Computed properties of Cr4AgZnTe5Se3 (Cm)

Cr4AgZnTe5Se3 was modelled from Cr4AgZnS8 (F-43m; itself a constructed crystal) by replacing S by Te, then replacing 37.5% of the Te by Se in an ordered pattern.

Structure relaxed by r2SCAN in our DFT code. Also run on that structure: the hybrid HSE06 (our DFT code). Relaxed separately: PBEsol (our DFT code).

Computing times, on virtual CPUs of a shared Intel Xeon server
Method | k-points | One run
r2SCAN (our DFT code) | 5×5×5 | 7.5 min on 16 CPUs
r2SCAN (VASP) | 5×5×5 | not given
PBEsol (our DFT code) | 5×5×5 | 3.8 min on 16 CPUs
r2SCAN+rVV10 (our DFT code) | 5×5×5 | 7.6 min on 6 CPUs
HISS (our DFT code) | 3×3×3 | 13 min on 6 CPUs
HSE06 (our DFT code) | 5×5×5 | 19 min on 16 CPUs
PBEsol+DMFT (w2dynamics) | 6×6×6 | not given
One run is the wall time to compute the 14-atom cell from scratch, at fixed geometry with those k-points, plus any analysis of its bands, orbitals and charges, which differs between methods. DMFT's k-points and times are for primitive cells, which can have fewer atoms, and one run covers its bands and all the iterations of its loop.

HSE06 tends to make a metal's bands too wide and its moments too large, so a GGA is often nearer to measurement. The density of states is a broadened average over interpolated bands, and can be 20% or more from the value at the Fermi level itself. Bulk Cr4AgZnTe5Se3 was computed with parallel spins. At its relaxed geometry under PBEsol, one antiparallel start ends about 70 meV per magnetic atom higher, and no other order was tried.

The crystal is monoclinic (Cm). Its primitive cell in POSCAR format:
Cr4AgZnTe5Se3
1.0
0 5.5739 5.5739
5.6157 0.0037 5.5702
5.5744 5.529 0.0449
Se Te Cr Zn Ag
3 5 4 1 1
Direct
0.6058 0.1771 0.6114
0.6106 0.6212 0.1576
0.1497 0.5587 0.1418
0.6198 0.6238 0.6197
0.1367 0.6238 0.6197
0.141 0.1327 0.5852
0.1307 0.1324 0.1322
0.6046 0.1324 0.1322
0.3818 0.8701 0.3663
0.3748 0.3748 0.8757
0.3802 0.3813 0.3671
0.8715 0.3813 0.3671
0.7219 0.7881 0.7681
0.0209 0.9523 0.0058

Property | r2SCAN | HSE06 | PBEsol
Formation energy (eV/atom) | −0.536 | n/a | −0.255
Spin moment per atom (μB) | 0.83 | 0.83 | 0.81
Volume per atom (Å³) | 24.62 | n/a | 23.44
Density of states within 0.4 eV of E_F (states/eV per atom) | 0.27 | 0.22 | 0.30

It has no band gap in r2SCAN. It has none in HSE06 either. Dynamical mean-field theory (PBEsol+DMFT in w2dynamics; U = 4.5 eV and J = 0.7 eV on Cr d; a static U of 3 eV on Se p and 2 eV on Te p) describes the paramagnet at 600 K. Such results depend on U and J, and some true Mott insulators stay metals. The paramagnet is a bad metal, in which d electrons of Cr scatter too strongly to form quasiparticles, so it has no mass enhancement. It has unscreened d moments of up to 3.4 μB.

At 0 K, the machine-learned potential PET-OMat-S finds no imaginary vibration at the zone centre. Its r2SCAN energy of mixing from Cr4AgZnTe8 and Cr4AgZnSe8 in the F-43m structure is +22 meV/atom.